Relaxed crystal structures

SrCaLaSbO6 (P-1), relaxed in r2SCAN:
{"group": "P-1", "cell": {"a": 5.789, "b": 6.017, "c": 8.366, "alpha": 90.13, "beta": 89.65, "gamma": 89.99}, "sites": [["Sr", "2i", 0.0115, 0.5503, 0.246], ["Ca", "2i", 0.4846, 0.0462, 0.2543], ["La", "1a", 0, 0, 0], ["La", "1h", 0.5, 0.5, 0.5], ["Sb", "1b", 0, 0, 0.5], ["Sb", "1e", 0.5, 0.5, 0], ["O", "2i", 0.1223, 0.0399, 0.7233], ["O", "2i", 0.1755, 0.2715, 0.4357], ["O", "2i", 0.215, 0.3246, 0.0386], ["O", "2i", 0.2773, 0.8201, 0.4404], ["O", "2i", 0.3333, 0.7796, 0.0706], ["O", "2i", 0.4049, 0.5667, 0.7753]]}

La3Ga5SnO14 (P321), relaxed in PBEsol:
{"group": "P321", "cell": {"a": 8.238, "c": 5.166}, "sites": [["La", "3e", 0.4287, 0, 0], ["Ga", "2d", "1/3", "2/3", 0.47], ["Ga", "3f", 0.7571, 0, 0.5], ["Sn", "1a", 0, 0, 0], ["O", "2d", "1/3", "2/3", 0.8205], ["O", "6g", 0.0799, 0.2274, 0.7573], ["O", "6g", 0.1458, 0.6876, 0.3013]]}

LaSbO4 (P21/c), relaxed in r2SCAN:
{"group": "P2_1/c", "cell": {"a": 5.421, "b": 5.095, "c": 13.673, "beta": 109.52}, "sites": [["La", "4e", 0.1553, 0.1994, 0.1638], ["Sb", "4e", 0.4189, 0.2485, 0.4306], ["O", "4e", 0.0877, 0.1244, 0.3331], ["O", "4e", 0.2563, 0.5638, 0.4722], ["O", "4e", 0.3632, 0.0714, 0.5552], ["O", "4e", 0.4948, 0.1045, 0.8136]]}
